Relaxed structures: R-3m NaYS2(10-14) on Cmme Pb2OClF(010)

2 cells of NaYS2(10-14) on 2 of Pb2OClF(010), with [1-210] along [10-1]; the film is strained by +2.4% and +1.4% in the plane and −0.6% along its normal. The learned potential PET-MAD placed the film on the substrate, for up to three pairs of terminations. DFT then relaxed up to 6 Å on each side of the interface, with the rest of the substrate held and the rest of the film rigid, and the same atoms of each slab alone.

The interface (12 Cl, 12 F, 14 Na, 12 O, 24 Pb, 28 S and 14 Y atoms), relaxed in r2SCAN+rVV10:
116
Lattice="5.7265 5.7346 0 -5.7265 5.7346 0 0 0 50.4" pbc="T T F"
Cl 0.005 4.505 6.522
Cl 0.005 10.239 6.522
Pb 0 1.211 7.947
Pb 0 6.945 7.947
Pb -2.864 4.424 7.996
Pb 2.863 4.424 7.996
F -1.478 2.906 9.306
F 1.478 2.909 9.303
O -4.278 5.78 9.28
O -1.454 5.784 9.279
O 1.449 5.78 9.28
O 4.272 5.784 9.279
F -1.478 8.641 9.306
F 1.478 8.644 9.303
Pb -0.003 4.495 10.565
Pb -2.867 7.03 10.613
Pb 2.86 7.03 10.613
Pb -0.003 10.23 10.565
Cl 0 1.28 12.439
Cl -2.863 4.455 12.439
Cl 2.863 4.455 12.439
Cl 0 7.014 12.439
Pb 0 4.463 14.253
Pb -2.863 7.007 14.253
Pb 2.863 7.007 14.253
Pb 0 10.197 14.253
F -1.432 2.867 15.556
F 1.432 2.867 15.556
O -4.295 5.735 15.556
O -1.432 5.735 15.556
O 1.432 5.735 15.556
O 4.295 5.735 15.556
F -1.432 8.602 15.556
F 1.432 8.602 15.556
Pb 0 1.272 16.858
Pb -2.863 4.463 16.858
Pb 2.863 4.463 16.858
Pb 0 7.007 16.858
Cl 0 4.455 18.673
Cl -2.863 7.014 18.673
Cl 2.863 7.014 18.673
Cl 0 10.19 18.673
Pb -2.875 4.444 20.475
Pb 2.866 4.435 20.468
Pb -0.01 6.97 20.509
Pb -0.001 1.224 20.551
F -1.498 2.84 21.79
F 1.486 2.844 21.798
O -4.275 5.671 21.829
O -1.459 5.685 21.793
O 1.449 5.681 21.779
O 4.265 5.668 21.816
F -1.467 8.579 21.801
F 1.459 8.575 21.789
Pb -0.003 4.513 23.108
Pb -2.846 7.045 23.111
Pb 2.833 7.039 23.081
Pb -0.007 10.187 23.132
Cl -0.032 1.411 24.338
Cl 0.016 7.073 24.341
S -2.94 7.093 26.849
S -0.097 9.964 26.839
Y 0.079 1.198 27.027
S 0.185 4.003 27.038
Na -2.882 4.143 27.05
S 3.002 6.814 27.028
Na 0.002 7.006 27.007
Y 2.958 4.037 27.182
S -0.043 1.315 29.742
Na -2.804 6.921 29.747
Na 0.08 9.815 29.746
S -2.71 3.977 29.839
Y 0.044 4.078 29.765
S 2.837 4.164 29.787
S 0.16 6.843 29.848
Y 2.922 6.957 29.763
S -0.003 4.134 32.515
S 2.861 7.001 32.515
Na 0.095 1.174 32.574
Y -2.767 4.042 32.575
Na 2.958 4.041 32.574
S -2.672 6.815 32.634
Y 0.096 6.909 32.575
S 0.191 9.682 32.634
S -2.84 4.107 35.31
S 0.024 6.974 35.31
S 0.218 1.054 35.428
S 3.081 3.921 35.428
Na 0.122 4.014 35.369
Y -2.74 6.883 35.37
Na 2.985 6.882 35.369
Y 0.123 9.75 35.37
S -2.813 6.948 38.105
S 0.05 9.815 38.105
Y 0.149 1.121 38.164
S 0.244 3.894 38.223
Na -2.715 3.988 38.164
Y 3.013 3.989 38.164
S 3.108 6.762 38.223
Na 0.148 6.855 38.164
S 0.088 1.183 40.898
S 2.951 4.05 40.898
S -2.584 3.855 40.966
Y 0.202 3.937 40.979
S 0.279 6.723 40.966
Na -2.693 6.833 40.983
Y 3.065 6.804 40.979
Na 0.17 9.7 40.983
Y -2.726 4 43.591
Y 0.137 6.867 43.591
S 0.062 4.076 43.695
S 2.925 6.943 43.695
Na 0.24 1.029 43.76
Na 3.103 3.897 43.76
S -2.536 6.675 43.856
S 0.327 9.542 43.856

The strained slab of R-3m NaYS2(10-14) alone (14 Na, 28 S and 14 Y atoms), relaxed in r2SCAN+rVV10:
56
Lattice="5.7265 5.7346 0 -5.7265 5.7346 0 0 0 30.24" pbc="T T F"
S -2.947 7.086 6.634
S -0.083 9.954 6.633
Na -2.868 4.149 6.731
Na -0.004 7.013 6.729
S 0.181 3.949 6.792
S 3.045 6.815 6.794
Y 0.102 1.16 6.899
Y 2.965 4.027 6.899
S -0.04 1.305 9.525
Y 0.039 4.092 9.51
S 2.824 4.172 9.525
Na -2.797 6.932 9.508
Y 2.905 6.956 9.511
Na 0.07 9.797 9.503
S -2.71 3.975 9.591
S 0.155 6.84 9.592
Na 0.094 1.17 12.326
Y -2.769 4.038 12.326
Na 2.957 4.037 12.326
S -0.004 4.13 12.267
Y 0.095 6.905 12.326
S 2.859 6.997 12.267
S -2.674 6.811 12.385
S 0.19 9.678 12.385
Na 0.12 4.011 15.12
S -2.841 4.103 15.061
Y -2.742 6.879 15.121
Na 2.983 6.878 15.12
S 0.022 6.971 15.061
Y 0.121 9.746 15.121
S 0.216 1.05 15.18
S 3.079 3.917 15.18
Y 0.148 1.117 17.916
Na -2.717 3.984 17.915
Y 3.011 3.985 17.916
S -2.814 6.944 17.856
Na 0.147 6.851 17.915
S 0.049 9.811 17.856
S 0.243 3.89 17.975
S 3.106 6.758 17.975
S 0.086 1.179 20.649
S 2.95 4.046 20.649
S -2.586 3.851 20.717
Y 0.2 3.933 20.731
S 0.277 6.719 20.717
Na -2.695 6.829 20.735
Y 3.064 6.8 20.731
Na 0.169 9.696 20.735
Y -2.728 3.996 23.342
Y 0.136 6.863 23.342
S 0.061 4.072 23.447
S 2.924 6.939 23.447
Na 0.238 1.025 23.512
Na 3.102 3.893 23.512
S -2.538 6.671 23.607
S 0.325 9.538 23.607
